Relaxed crystal structures

BaHf(PO4)2 (P-3m1), relaxed in r2SCAN:
{"group": "P-3m1", "cell": {"a": 5.263, "c": 7.517}, "sites": [["Ba", "1a", 0, 0, 0], ["Hf", "1b", 0, 0, 0.5], ["P", "2d", "1/3", "2/3", 0.256], ["O", "2d", "1/3", "2/3", 0.0559], ["O", "6i", 0.1752, 0.8248, 0.3292]]}

LiBaPO4 (P31c), relaxed in r2SCAN:
{"group": "P31c", "cell": {"a": 5.116, "c": 8.692}, "sites": [["Li", "2b", "1/3", "2/3", 0], ["Ba", "2a", 0, 0, 0.1923], ["P", "2b", "1/3", "2/3", 0.3956], ["O", "2b", "1/3", "2/3", 0.2175], ["O", "6c", 0.0519, 0.3757, 0.4505]]}

BaP2O6 (C2), relaxed in r2SCAN:
{"group": "C2", "cell": {"a": 10.343, "b": 4.286, "c": 6.206, "beta": 94.72}, "sites": [["Ba", "2a", 0, 0, 0], ["P", "4c", 0.222, 0.3972, 0.3427], ["O", "4c", 0.303, 0.2409, 0.1881], ["O", "4c", 0.0939, 0.5256, 0.2567], ["O", "4c", 0.3107, 0.6545, 0.47]]}

BaP2O6 (P1), relaxed in r2SCAN:
{"group": "P1", "cell": {"a": 5.261, "b": 4.254, "c": 6.4, "alpha": 100.82, "beta": 96.1, "gamma": 99.74}, "sites": [["Ba", "1a", 0, 0, 0], ["P", "1a", 0.5492, 0.5911, 0.2997], ["P", "1a", 0.5409, 0.1876, 0.6168], ["O", "1a", 0.3364, 0.6436, 0.1442], ["O", "1a", 0.7753, 0.4713, 0.2151], ["O", "1a", 0.7697, 0.4201, 0.7499], ["O", "1a", 0.333, 0.0257, 0.7208], ["O", "1a", 0.6698, 0.9169, 0.4746], ["O", "1a", 0.4064, 0.3469, 0.4348]]}

BaP2O6 (I-42d), relaxed in r2SCAN:
{"group": "I-42d", "cell": {"a": 11.324, "c": 4.061}, "sites": [["Ba", "4a", 0, 0, 0], ["P", "8d", 0.3402, 0.25, 0.125], ["O", "8d", 0.8139, 0.25, 0.125], ["O", "16e", 0.0936, 0.153, 0.4622]]}

BaP2O6 (Pc), relaxed in r2SCAN:
{"group": "Pc", "cell": {"a": 4.234, "b": 8.482, "c": 7.84, "beta": 105.7}, "sites": [["Ba", "2a", 0, 0.7951, 0], ["P", "2a", 0.5932, 0.179, 0.9213], ["P", "2a", 0.1912, 0.3451, 0.1118], ["O", "2a", 0.4618, 0.0207, 0.949], ["O", "2a", 0.0202, 0.4979, 0.0785], ["O", "2a", 0.6507, 0.2129, 0.7457], ["O", "2a", 0.4169, 0.3058, 0.2881], ["O", "2a", 0.3591, 0.3161, 0.9544], ["O", "2a", 0.9227, 0.2011, 0.08]]}
